Relaxed surfaces of SnLaBi (P4/nmm)

Miller indices refer to the conventional cell with roughly a = 4.5 Å, c = 9.8 Å. A slab's termination, or an adsorbate's site, needn't be the most stable one. Unless it was free, the lattice is the bulk crystal's, which may come from another functional.

A (001) slab (4 Bi, 4 La and 4 Sn atoms), relaxed in r2SCAN:
12
Lattice="4.6229 0 0 0 4.6229 0 0 0 30.3961" pbc="T T F"
Bi 3.467 3.467 7.68
La 1.156 1.156 8.083
Sn 3.467 1.156 10.685
Sn 1.156 3.467 10.685
La 3.467 3.467 13.457
Bi 1.156 1.156 13.616
Bi 3.467 3.467 16.78
La 1.156 1.156 16.939
Sn 3.467 1.156 19.711
Sn 1.156 3.467 19.711
La 3.467 3.467 22.313
Bi 1.156 1.156 22.716
